Relaxed crystal structures

BaZnSnS4 (Fdd2), relaxed in r2SCAN+rVV10:
{"group": "Fdd2", "cell": {"a": 21.391, "b": 21.868, "c": 12.689}, "sites": [["Ba", "8a", 0, 0, 0.0034], ["Ba", "8a", 0, 0, 0.5], ["Ba", "16b", 0.001, 0.2482, 0.0019], ["Zn", "16b", 0.0723, 0.1253, 0.2143], ["Zn", "16b", 0.1115, 0.1246, 0.7501], ["Sn", "16b", 0.0701, 0.375, 0.2917], ["Sn", "16b", 0.1132, 0.3757, 0.752], ["S", "16b", 0.0277, 0.3759, 0.6327], ["S", "16b", 0.0327, 0.124, 0.8718], ["S", "16b", 0.0457, 0.1261, 0.3886], ["S", "16b", 0.0482, 0.3742, 0.1083], ["S", "16b", 0.1248, 0.4573, 0.3776], ["S", "16b", 0.1263, 0.4569, 0.8791], ["S", "16b", 0.125, 0.0431, 0.1294], ["S", "16b", 0.1245, 0.0432, 0.6266]]}
